Relaxed structures: Fm-3m HfN(100) on Pmmn Cu3Al(001)

10 cells of HfN(100) on 5 of Cu3Al(001), with [011] along [110]; the film is strained by +3.2% and +1.2% in the plane and −0.5% along its normal. The learned potential PET-MAD placed the film on the substrate, for up to three pairs of terminations. DFT then relaxed up to 6 Å on each side of the interface, with the rest of the substrate held and the rest of the film rigid, and the same atoms of each slab alone.

The interface (30 Al, 90 Cu, 60 Hf and 60 N atoms), relaxed in r2SCAN+rVV10:
240
Lattice="4.1751 5.0961 0 -12.5254 10.1922 0 0 0 38.4" pbc="T T F"
Cu -2.09 3.83 6.559
Cu 2.086 3.83 6.559
Cu -6.264 6.36 6.56
Cu -2.089 6.36 6.56
Cu 2.086 6.36 6.56
Cu -10.44 8.926 6.559
Cu -6.265 8.926 6.559
Cu -2.09 8.926 6.559
Cu -10.44 11.456 6.56
Cu -6.264 11.456 6.56
Al -0.001 2.549 7.082
Al -8.351 7.645 7.082
Al -4.176 7.645 7.082
Al -0.001 7.645 7.082
Al -8.351 12.741 7.082
Cu -4.175 5.094 7.161
Cu 0 5.094 7.161
Cu 4.175 5.094 7.161
Cu -8.35 10.19 7.161
Cu -4.175 10.19 7.161
Cu -2.088 2.547 8.717
Cu 2.088 2.547 8.717
Al -6.261 5.096 8.703
Al -2.086 5.096 8.703
Al 2.09 5.096 8.703
Cu -6.263 7.643 8.717
Cu -2.087 7.643 8.717
Al -10.436 10.192 8.703
Al -6.261 10.192 8.703
Cu -6.263 12.739 8.717
Cu 0 1.281 9.408
Cu -4.176 3.815 9.409
Cu -0.001 3.815 9.409
Cu -4.175 6.377 9.408
Cu 0 6.377 9.408
Cu -8.351 8.911 9.409
Cu -4.176 8.911 9.409
Cu -8.35 11.473 9.408
Cu -4.175 11.473 9.408
Cu -8.351 14.007 9.409
Cu -2.088 3.819 10.887
Cu 2.088 3.819 10.887
Cu -6.263 6.372 10.888
Cu -2.087 6.372 10.888
Cu 2.088 6.372 10.888
Cu -10.438 8.915 10.887
Cu -6.263 8.915 10.887
Cu -2.088 8.915 10.887
Cu -10.438 11.468 10.888
Cu -6.263 11.468 10.888
Cu 0 0 11.617
Al 0 2.548 11.63
Cu -4.175 5.096 11.617
Cu 0 5.096 11.617
Al -8.35 7.644 11.63
Al -4.175 7.644 11.63
Al 0 7.644 11.63
Cu -8.35 10.192 11.617
Cu -4.175 10.192 11.617
Al -8.35 12.74 11.63
Cu -2.088 2.548 13.095
Cu 2.088 2.548 13.095
Al -6.263 5.096 13.083
Al -2.088 5.096 13.083
Al 2.088 5.096 13.083
Cu -6.263 7.644 13.095
Cu -2.088 7.644 13.095
Al -10.438 10.192 13.083
Al -6.263 10.192 13.083
Cu -6.263 12.74 13.095
Cu -0.006 1.276 13.82
Cu -4.177 3.826 13.823
Cu 0.009 3.817 13.82
Cu -4.173 6.373 13.841
Cu -0.01 6.375 13.826
Cu -8.358 8.919 13.848
Cu -4.185 8.927 13.845
Cu -8.346 11.459 13.832
Cu -4.166 11.458 13.849
Cu -8.344 14.009 13.834
Cu -2.077 3.829 15.301
Cu 2.095 3.798 15.327
Cu 2.076 6.383 15.312
Cu -2.092 8.94 15.324
Cu -10.446 11.448 15.305
Cu -6.257 11.445 15.336
Cu -6.255 6.368 15.362
Cu -2.086 6.394 15.353
Cu -10.446 8.901 15.365
Cu -6.275 8.926 15.357
Cu -0.001 0.02 15.964
Al -0.005 2.533 16.031
Cu -4.182 5.075 15.99
Cu -0.001 5.084 15.952
Al -8.356 7.625 16.022
Al -4.169 7.678 16.024
Al 0.012 7.692 16.021
Cu -8.34 10.209 16.018
Cu -4.184 10.185 16.047
Al -8.364 12.685 16.025
Al 2.082 5.096 17.536
Cu 2.038 2.515 17.603
Cu -2.065 2.563 17.594
Al -2.076 5.092 17.587
Cu -6.256 7.657 17.617
Cu -2.032 7.695 17.616
Al -10.46 10.194 17.642
Cu -6.311 12.684 17.621
Al -6.248 5.1 17.772
Al -6.278 10.181 17.885
Cu -8.368 14.023 18.037
Cu -4.151 6.353 18.07
Cu 0.001 6.361 18.058
Cu -8.382 8.919 18.112
Cu 0.034 3.837 18.179
Cu -4.187 11.5 18.227
Cu -0.075 1.266 18.287
Cu -4.134 8.849 18.304
Cu -4.07 3.78 18.405
Cu -8.455 11.534 18.419
Hf -6.201 7.713 20.347
Hf -6.547 12.363 20.42
Hf -1.244 3.624 20.525
Hf 3.433 4.199 20.538
Hf 0.918 6.171 20.529
Hf -1.668 8.182 20.464
Hf -11.115 11.848 20.516
Hf -3.72 5.665 20.585
Hf -8.656 9.777 20.609
Hf -4.109 10.274 20.634
N -0.975 1.355 20.678
N -3.51 3.4 20.665
N 1.154 3.911 20.694
N -6.019 5.429 20.737
N -1.448 5.926 20.714
N -8.46 7.47 20.719
N -3.931 7.99 20.7
N -10.927 9.526 20.726
N -6.376 10.022 20.735
N -8.854 12.048 20.669
N -1.187 3.643 22.754
N -3.701 5.682 22.789
N 0.903 6.195 22.752
N -6.191 7.725 22.779
N -1.615 8.225 22.755
N -8.676 9.77 22.805
N -4.104 10.274 22.82
N -11.181 11.813 22.756
N -6.587 12.322 22.76
N -9.096 14.357 22.758
Hf -0.954 1.36 22.863
Hf -3.505 3.377 22.862
Hf 1.115 3.906 22.864
Hf -5.987 5.437 22.876
Hf -1.393 5.939 22.869
Hf -8.472 7.476 22.878
Hf -3.914 7.972 22.874
Hf -10.979 9.51 22.872
Hf -6.391 10.017 22.876
Hf -8.867 12.079 22.864
N -0.97 1.359 25.121
N -3.475 3.391 25.117
Hf -1.176 3.646 25.067
N 1.123 3.904 25.123
N -5.98 5.43 25.125
Hf -3.686 5.682 25.079
N -1.391 5.938 25.125
Hf 0.905 6.194 25.068
N -8.48 7.474 25.128
Hf -6.187 7.725 25.103
N -3.896 7.977 25.124
Hf -1.596 8.226 25.082
N -10.984 9.516 25.126
Hf -8.69 9.77 25.083
N -6.396 10.021 25.123
Hf -4.101 10.273 25.087
Hf -11.197 11.81 25.071
N -8.898 12.061 25.117
Hf -6.604 12.322 25.091
Hf -9.104 14.356 25.071
Hf -0.968 1.357 27.33
Hf -3.473 3.395 27.33
N -1.177 3.65 27.33
Hf 1.119 3.905 27.33
Hf -5.978 5.433 27.33
N -3.682 5.688 27.33
Hf -1.386 5.943 27.33
N 0.911 6.198 27.33
Hf -8.483 7.472 27.33
N -6.187 7.727 27.33
Hf -3.891 7.981 27.33
N -1.594 8.236 27.33
Hf -10.988 9.51 27.33
N -8.692 9.765 27.33
Hf -6.396 10.02 27.33
N -4.099 10.275 27.33
N -11.197 11.803 27.33
Hf -8.901 12.058 27.33
N -6.604 12.313 27.33
N -9.11 14.352 27.33
N -0.966 1.356 29.594
N -3.471 3.394 29.594
Hf -1.175 3.65 29.567
N 1.121 3.904 29.594
N -5.976 5.433 29.594
Hf -3.68 5.689 29.567
N -1.384 5.942 29.594
Hf 0.912 6.198 29.567
N -8.481 7.471 29.594
Hf -6.185 7.727 29.567
N -3.889 7.981 29.594
Hf -1.593 8.237 29.567
N -10.987 9.51 29.594
Hf -8.69 9.765 29.567
N -6.394 10.019 29.594
Hf -4.098 10.275 29.567
Hf -11.195 11.804 29.567
N -8.899 12.058 29.594
Hf -6.603 12.313 29.567
Hf -9.108 14.352 29.567
Hf -0.965 1.356 31.71
Hf -3.47 3.395 31.71
Hf 1.122 3.904 31.71
Hf -5.976 5.433 31.71
Hf -1.383 5.943 31.71
Hf -8.481 7.472 31.71
Hf -3.888 7.981 31.71
Hf -10.986 9.51 31.71
Hf -6.393 10.02 31.71
Hf -8.898 12.058 31.71
N -1.175 3.649 31.89
N -3.68 5.688 31.89
N 0.913 6.197 31.89
N -6.185 7.726 31.89
N -1.592 8.236 31.89
N -8.69 9.765 31.89
N -4.097 10.274 31.89
N -11.195 11.803 31.89
N -6.602 12.313 31.89
N -9.107 14.351 31.89

The strained slab of Fm-3m HfN(100) alone (60 Hf and 60 N atoms), relaxed in r2SCAN+rVV10:
120
Lattice="4.1751 5.0961 0 -12.5254 10.1922 0 0 0 25.6" pbc="T T F"
N -0.97 1.356 7.145
N -3.475 3.394 7.145
N 1.118 3.904 7.145
N -5.98 5.433 7.145
N -1.388 5.942 7.145
N -8.485 7.471 7.145
N -3.893 7.981 7.145
N -10.99 9.51 7.145
N -6.398 10.019 7.145
N -8.903 12.058 7.145
Hf -1.179 3.649 7.321
Hf -3.684 5.688 7.321
Hf 0.909 6.197 7.321
Hf -6.189 7.726 7.321
Hf -1.596 8.236 7.321
Hf -8.694 9.764 7.321
Hf -4.101 10.274 7.321
Hf -11.199 11.803 7.321
Hf -6.606 12.312 7.321
Hf -9.112 14.351 7.321
N -1.179 3.649 9.411
N -3.684 5.688 9.411
N 0.909 6.197 9.411
N -6.189 7.726 9.411
N -1.596 8.236 9.411
N -8.694 9.765 9.411
N -4.101 10.274 9.411
N -11.199 11.803 9.411
N -6.606 12.313 9.411
N -9.112 14.351 9.411
Hf -0.97 1.356 9.473
Hf -3.475 3.394 9.473
Hf 1.118 3.904 9.473
Hf -5.98 5.433 9.473
Hf -1.387 5.943 9.473
Hf -8.485 7.471 9.473
Hf -3.892 7.981 9.473
Hf -10.99 9.51 9.473
Hf -6.398 10.02 9.473
Hf -8.903 12.058 9.473
Hf -1.178 3.65 11.64
Hf -3.684 5.688 11.64
Hf 0.909 6.198 11.64
Hf -6.189 7.727 11.64
Hf -1.596 8.236 11.64
Hf -8.694 9.765 11.64
Hf -4.101 10.275 11.64
Hf -11.199 11.803 11.64
Hf -6.606 12.313 11.64
Hf -9.111 14.351 11.64
N -0.97 1.357 11.725
N -3.475 3.395 11.725
N 1.118 3.904 11.725
N -5.98 5.433 11.725
N -1.387 5.943 11.725
N -8.485 7.472 11.725
N -3.892 7.981 11.725
N -10.99 9.51 11.725
N -6.397 10.02 11.725
N -8.902 12.058 11.725
Hf -0.97 1.357 13.915
Hf -3.475 3.395 13.915
N -1.178 3.65 13.915
Hf 1.118 3.905 13.915
Hf -5.98 5.433 13.915
N -3.683 5.688 13.915
Hf -1.387 5.943 13.915
N 0.909 6.198 13.915
Hf -8.485 7.472 13.915
N -6.188 7.727 13.915
Hf -3.892 7.981 13.915
N -1.596 8.236 13.915
Hf -10.99 9.51 13.915
N -8.694 9.765 13.915
Hf -6.397 10.02 13.915
N -4.101 10.275 13.915
N -11.199 11.803 13.915
Hf -8.902 12.058 13.915
N -6.606 12.313 13.915
N -9.111 14.352 13.915
N -0.968 1.356 16.179
N -3.473 3.394 16.179
Hf -1.177 3.65 16.153
N 1.12 3.904 16.179
N -5.978 5.433 16.179
Hf -3.682 5.689 16.153
N -1.385 5.942 16.179
Hf 0.911 6.198 16.153
N -8.483 7.471 16.179
Hf -6.187 7.727 16.153
N -3.89 7.981 16.179
Hf -1.594 8.237 16.153
N -10.988 9.51 16.179
Hf -8.692 9.765 16.153
N -6.395 10.019 16.179
Hf -4.099 10.275 16.153
Hf -11.197 11.804 16.153
N -8.9 12.058 16.179
Hf -6.604 12.313 16.153
Hf -9.109 14.352 16.153
Hf -0.967 1.356 18.296
Hf -3.472 3.395 18.296
Hf 1.121 3.904 18.296
Hf -5.977 5.433 18.296
Hf -1.384 5.943 18.296
Hf -8.482 7.472 18.296
Hf -3.889 7.981 18.296
Hf -10.987 9.51 18.296
Hf -6.394 10.02 18.296
Hf -8.899 12.058 18.296
N -1.176 3.649 18.476
N -3.681 5.688 18.476
N 0.912 6.197 18.476
N -6.186 7.726 18.476
N -1.593 8.236 18.476
N -8.691 9.765 18.476
N -4.098 10.274 18.476
N -11.196 11.803 18.476
N -6.604 12.313 18.476
N -9.109 14.351 18.476

The interface (30 Al, 90 Cu, 60 Hf and 60 N atoms), relaxed in r2SCAN+rVV10:
240
Lattice="4.1751 5.0961 0 -12.5254 10.1922 0 0 0 38.4" pbc="T T F"
Al -2.088 5.094 6.525
Al 2.087 5.094 6.525
Al -10.438 10.19 6.525
Al -6.263 10.19 6.525
Al -2.088 10.19 6.525
Cu -2.086 2.546 6.571
Cu -6.261 7.641 6.571
Cu -2.086 7.641 6.571
Cu -10.436 12.738 6.571
Cu -6.261 12.738 6.571
Cu 0 1.275 7.171
Cu -4.174 3.814 7.171
Cu 0.001 3.814 7.171
Cu -4.175 6.371 7.171
Cu 0 6.371 7.171
Cu -8.349 8.91 7.171
Cu -4.174 8.91 7.171
Cu -8.35 11.467 7.171
Cu -4.175 11.467 7.171
Cu -8.349 14.006 7.171
Cu -2.087 3.821 8.717
Cu 2.088 3.821 8.717
Cu -6.264 6.369 8.717
Cu -2.089 6.369 8.717
Cu 2.086 6.369 8.717
Cu -10.438 8.917 8.717
Cu -6.262 8.917 8.717
Cu -2.087 8.917 8.717
Cu -10.439 11.465 8.717
Cu -6.264 11.465 8.717
Al 0 2.548 9.426
Cu -4.176 5.095 9.402
Cu 0 5.095 9.402
Cu 4.175 5.095 9.402
Al -8.351 7.644 9.426
Al -4.176 7.644 9.426
Al -0.001 7.644 9.426
Cu -8.351 10.191 9.402
Cu -4.176 10.191 9.402
Al -8.351 12.74 9.426
Cu -2.087 2.546 10.908
Cu 2.088 2.546 10.908
Al -6.263 5.096 10.91
Al -2.088 5.096 10.91
Al 2.087 5.096 10.91
Cu -6.263 7.643 10.908
Cu -2.087 7.643 10.908
Al -10.438 10.192 10.91
Al -6.263 10.192 10.91
Cu -6.263 12.739 10.908
Cu 0 1.27 11.642
Cu -4.175 3.826 11.642
Cu 0 3.826 11.642
Cu -4.175 6.366 11.642
Cu 0 6.366 11.642
Cu -8.35 8.922 11.642
Cu -4.175 8.922 11.642
Cu -8.35 11.462 11.642
Cu -4.175 11.462 11.642
Cu -8.35 14.018 11.642
Cu -2.088 3.818 13.092
Cu 2.088 3.818 13.092
Cu -6.263 6.374 13.092
Cu -2.088 6.374 13.092
Cu 2.088 6.374 13.092
Cu -10.438 8.914 13.092
Cu -6.263 8.914 13.092
Cu -2.088 8.914 13.092
Cu -10.438 11.47 13.092
Cu -6.263 11.47 13.092
Al -0.005 2.547 13.818
Cu -4.19 5.102 13.834
Cu 0 5.096 13.823
Al -8.35 7.644 13.807
Al -4.167 7.643 13.827
Al 0.005 7.645 13.818
Cu -12.51 10.186 13.834
Cu -8.342 10.195 13.849
Cu -4.184 10.189 13.849
Al -8.358 12.741 13.827
Al -2.094 5.114 15.345
Al 2.095 5.079 15.345
Cu -6.256 7.656 15.323
Cu -6.268 12.728 15.323
Cu -2.087 2.548 15.373
Al -6.271 5.125 15.398
Cu -2.075 7.665 15.351
Al -10.429 10.164 15.398
Al -6.263 10.192 15.437
Cu -10.45 12.72 15.351
Cu -0.018 1.247 15.999
Cu -4.155 3.849 15.998
Cu 0.03 3.825 15.998
Cu -4.192 6.429 16.042
Cu -0.029 6.368 15.998
Cu -8.342 8.858 16.003
Cu -4.169 8.886 16.031
Cu -8.356 11.499 16.031
Cu -4.183 11.527 16.003
Cu -8.332 13.956 16.042
Cu -2.04 3.86 17.612
Cu 2.044 6.332 17.611
Cu -2.024 8.941 17.627
Cu -10.498 11.443 17.627
Cu 2.118 3.778 17.652
Cu -2.114 6.414 17.652
Cu -6.23 6.467 17.705
Cu -10.466 8.822 17.706
Cu -6.227 8.874 17.697
Cu -6.294 11.511 17.696
Cu -8.373 10.13 17.98
Cu -4.147 10.255 17.98
Al -0.055 2.511 18.097
Cu 0.002 5.096 18.14
Cu -4.159 5.153 18.094
Al 0.06 7.682 18.098
Cu -8.363 15.231 18.095
Al -8.349 7.644 18.493
Al -4.023 7.805 18.466
Al -8.499 12.579 18.465
Hf 1.469 1.801 20.494
Hf -1.468 8.389 20.494
Hf -1.043 3.818 20.56
Hf 3.522 4.392 20.611
Hf -3.52 5.798 20.611
Hf 1.045 6.371 20.56
N -8.349 7.643 20.621
Hf -6.087 7.88 20.557
N -3.786 8.103 20.621
Hf -8.56 9.97 20.555
Hf -3.964 10.412 20.555
N -8.737 12.279 20.621
Hf -6.436 12.502 20.557
N -0.861 1.525 20.739
N -3.313 3.569 20.739
N -5.875 5.571 20.749
N -10.823 9.715 20.749
N 1.294 4.108 20.75
N -1.292 6.082 20.75
N -6.261 10.191 20.752
N 1.475 1.799 22.781
N -1.042 3.822 22.804
N 3.56 4.345 22.809
N -3.558 5.845 22.809
N 1.044 6.368 22.805
N -6.058 7.888 22.787
N -1.473 8.391 22.78
N -8.55 9.947 22.776
N -3.974 10.434 22.776
N -6.465 12.495 22.787
Hf -0.813 1.548 22.894
Hf -3.36 3.546 22.894
Hf 1.248 4.081 22.895
Hf -5.858 5.576 22.889
Hf -1.246 6.108 22.895
Hf -8.349 7.643 22.869
Hf -3.764 8.136 22.861
Hf -10.841 9.71 22.889
Hf -6.262 10.191 22.888
Hf -8.76 12.246 22.861
N -0.837 1.526 25.145
N -3.337 3.568 25.145
Hf -1.038 3.819 25.102
N 1.261 4.077 25.143
N -5.847 5.606 25.14
Hf -3.554 5.858 25.094
N -1.258 6.114 25.143
Hf 1.041 6.371 25.102
N -8.35 7.644 25.127
Hf -6.061 7.898 25.088
N -3.762 8.149 25.123
Hf -1.469 8.408 25.097
N -10.85 9.68 25.14
Hf -8.557 9.942 25.087
N -6.261 10.191 25.139
Hf -3.966 10.441 25.087
Hf -11.055 11.974 25.097
N -8.763 12.234 25.123
Hf -6.463 12.484 25.088
Hf -8.968 14.525 25.094
Hf -0.834 1.528 27.344
N 1.463 1.783 27.344
Hf -3.339 3.567 27.344
N -1.042 3.821 27.344
Hf 1.254 4.076 27.344
N 3.55 4.331 27.344
Hf -5.844 5.605 27.344
N -3.547 5.86 27.344
Hf -1.251 6.115 27.344
N 1.045 6.369 27.344
Hf -8.349 7.644 27.344
N -6.053 7.898 27.344
Hf -3.756 8.153 27.344
N -1.46 8.408 27.344
Hf -10.854 9.682 27.344
N -8.558 9.937 27.344
Hf -6.261 10.191 27.344
N -3.965 10.446 27.344
Hf -8.766 12.23 27.344
N -6.47 12.485 27.344
N -0.832 1.527 29.608
N -3.337 3.566 29.608
Hf -1.041 3.822 29.581
N 1.256 4.076 29.608
N -5.842 5.604 29.608
Hf -3.546 5.86 29.581
N -1.249 6.114 29.608
Hf 1.047 6.37 29.581
N -8.347 7.643 29.608
Hf -6.051 7.899 29.581
N -3.754 8.152 29.608
Hf -1.458 8.408 29.581
N -10.852 9.681 29.608
Hf -8.556 9.937 29.581
N -6.259 10.191 29.608
Hf -3.963 10.447 29.581
Hf -11.061 11.975 29.581
N -8.765 12.229 29.608
Hf -6.468 12.485 29.581
Hf -8.973 14.523 29.581
Hf -0.831 1.528 31.724
Hf -3.336 3.566 31.724
Hf 1.257 4.076 31.724
Hf -5.841 5.605 31.724
Hf -1.248 6.114 31.724
Hf -8.346 7.643 31.724
Hf -3.753 8.153 31.724
Hf -10.851 9.682 31.724
Hf -6.259 10.191 31.724
Hf -8.764 12.23 31.724
N -1.04 3.821 31.904
N -3.545 5.859 31.904
N 1.048 6.369 31.904
N -6.05 7.898 31.904
N -1.458 8.407 31.904
N -8.555 9.936 31.904
N -3.963 10.446 31.904
N -11.06 11.975 31.904
N -6.468 12.484 31.904
N -8.973 14.523 31.904
